Relaxed point defects in InAlO2 (R-3m)

Each is one defect in a periodic cell, named by the atoms that it adds and removes. Nearby atoms may have rearranged, and its site needn't be the most stable one. Unless it was free, the lattice is the bulk crystal's, which may come from another functional.

One In vacancy (Al25In24O50), relaxed in r2SCAN:
99
Lattice="-7.2429 -4.1817 6.4422 0 8.3634 6.4422 -7.2429 4.1817 -6.4422" pbc="T T T"
O -7.243 4.182 -4.117
Al -8.667 3.359 -3.234
Al -5.818 3.359 -3.234
Al -7.243 5.826 -3.234
O -10.143 2.507 -2.253
O -4.343 2.507 -2.253
O -7.243 7.53 -2.253
O -7.243 2.486 -2.224
O -8.711 5.029 -2.224
O -5.775 5.029 -2.224
In -11.718 0 0
In -8.713 0 0
In -5.773 0 0
In -2.768 0 0
In -1.384 2.397 0
In -10.19 2.48 -0.006
In -7.243 2.5 0
In -4.296 2.48 -0.006
In -8.699 5.022 0
In -5.787 5.022 0
In -2.886 4.999 0
In -4.357 7.546 0
In -7.243 7.585 -0.006
In -5.859 10.148 0
O -11.586 0.004 2.274
O -8.691 0.008 2.257
O -5.795 0.008 2.257
O -2.9 0.004 2.274
O -13.033 2.51 2.274
O -10.139 2.509 2.258
O -7.243 2.511 2.259
O -4.346 2.509 2.258
O -1.453 2.51 2.274
O -11.582 5.015 2.257
O -8.69 5.017 2.259
O -5.796 5.017 2.259
O -2.904 5.015 2.257
O -10.134 7.523 2.257
O -7.243 7.526 2.258
O -4.352 7.523 2.257
O -8.69 10.032 2.274
O -5.796 10.032 2.274
Al -10.141 -0.839 3.221
Al -7.243 -0.838 3.212
Al -4.344 -0.839 3.221
Al -11.59 1.672 3.23
Al -8.693 1.67 3.221
Al -5.793 1.67 3.221
Al -2.896 1.672 3.23
Al -13.04 4.182 3.221
Al -10.143 4.182 3.221
Al -7.243 4.182 3.221
Al -4.342 4.182 3.221
Al -1.446 4.182 3.221
Al -11.59 6.691 3.212
Al -8.693 6.694 3.221
Al -5.793 6.694 3.221
Al -2.896 6.691 3.212
Al -10.141 9.202 3.221
Al -7.243 9.201 3.23
Al -4.344 9.202 3.221
O -8.69 -1.668 4.169
O -5.796 -1.668 4.169
O -10.134 0.841 4.185
O -7.243 0.837 4.184
O -4.352 0.841 4.185
O -11.582 3.349 4.185
O -8.69 3.346 4.183
O -5.796 3.346 4.183
O -2.904 3.349 4.185
O -13.033 5.854 4.169
O -10.139 5.854 4.184
O -7.243 5.853 4.183
O -4.346 5.854 4.184
O -1.453 5.854 4.169
O -11.586 8.36 4.169
O -8.691 8.356 4.185
O -5.795 8.356 4.185
O -2.9 8.36 4.169
In -5.859 -1.785 6.442
In -7.243 0.778 6.448
In -4.357 0.818 6.442
In -8.699 3.341 6.443
In -5.787 3.341 6.443
In -2.886 3.364 6.442
In -10.19 5.883 6.448
In -7.243 5.863 6.443
In -4.296 5.883 6.448
In -1.384 5.966 6.442
O -7.243 0.833 8.695
O -8.711 3.334 8.666
O -5.775 3.334 8.666
O -10.143 5.856 8.695
O -7.243 5.877 8.666
O -4.343 5.856 8.695
Al -7.243 2.537 9.676
Al -8.667 5.004 9.676
Al -5.818 5.004 9.676
O -7.243 4.182 10.559

One Al vacancy (Al24In25O50), relaxed in r2SCAN:
99
Lattice="-7.2429 -4.1817 6.4422 0 8.3634 6.4422 -7.2429 4.1817 -6.4422" pbc="T T T"
O -7.243 4.182 -4.177
Al -8.688 3.348 -3.203
Al -5.798 3.348 -3.203
Al -7.243 5.85 -3.203
O -10.143 2.507 -2.256
O -4.343 2.507 -2.256
O -7.243 7.53 -2.256
O -7.243 2.511 -2.236
O -8.69 5.017 -2.236
O -5.796 5.017 -2.236
In -11.584 0 0
In -8.69 0 0
In -5.796 0 0
In -2.902 0 0
In 0 0 0
In -10.138 2.51 0
In -4.348 2.51 0
In -1.451 2.513 0
In -2.898 5.019 0
In -7.243 7.525 0
In -4.345 7.526 0
In -5.792 10.032 0
In -7.243 2.516 0.092
In -8.685 5.014 0.092
In -5.801 5.014 0.092
O -7.243 2.275 2.178
O -10.162 2.497 2.234
O -4.324 2.497 2.234
O -8.894 5.135 2.178
O -5.592 5.135 2.178
O -7.243 7.552 2.234
O -11.605 -0.003 2.252
O -8.712 -0.035 2.258
O -5.774 -0.035 2.258
O -2.881 -0.003 2.252
O -13.048 2.497 2.252
O -1.438 2.497 2.252
O -11.629 5.017 2.258
O -2.857 5.017 2.258
O -10.16 7.562 2.258
O -4.326 7.562 2.258
O -8.686 10.052 2.252
O -5.799 10.052 2.252
Al -10.139 -0.834 3.221
Al -7.243 -0.833 3.208
Al -4.347 -0.834 3.221
Al -11.585 1.675 3.235
Al -8.665 1.719 3.221
Al -5.821 1.719 3.221
Al -2.9 1.675 3.235
Al -13.035 4.182 3.221
Al -10.087 4.182 3.221
Al -4.399 4.182 3.221
Al -1.451 4.182 3.221
Al -8.665 6.645 3.221
Al -5.821 6.645 3.221
Al -11.585 6.689 3.208
Al -2.9 6.689 3.208
Al -10.139 9.198 3.221
Al -7.243 9.196 3.235
Al -4.347 9.198 3.221
O -8.686 -1.688 4.191
O -5.799 -1.688 4.191
O -10.16 0.801 4.184
O -7.243 0.812 4.208
O -4.326 0.801 4.184
O -11.629 3.346 4.184
O -2.857 3.346 4.184
O -13.048 5.867 4.191
O -10.162 5.867 4.208
O -4.324 5.867 4.208
O -1.438 5.867 4.191
O -11.605 8.367 4.191
O -8.712 8.398 4.184
O -5.774 8.398 4.184
O -2.881 8.367 4.191
O -8.894 3.228 4.264
O -5.592 3.228 4.264
O -7.243 6.088 4.264
In -8.685 3.349 6.35
In -5.801 3.349 6.35
In -7.243 5.847 6.35
In -5.792 -1.669 6.442
In -7.243 0.838 6.442
In -4.345 0.838 6.442
In -2.898 3.344 6.442
In -10.138 5.853 6.442
In -4.348 5.853 6.442
In -1.451 5.851 6.442
O -7.243 0.833 8.698
O -8.69 3.346 8.678
O -5.796 3.346 8.678
O -10.143 5.856 8.698
O -7.243 5.853 8.678
O -4.343 5.856 8.698
Al -7.243 2.514 9.646
Al -8.688 5.016 9.646
Al -5.798 5.016 9.646
O -7.243 4.182 10.619
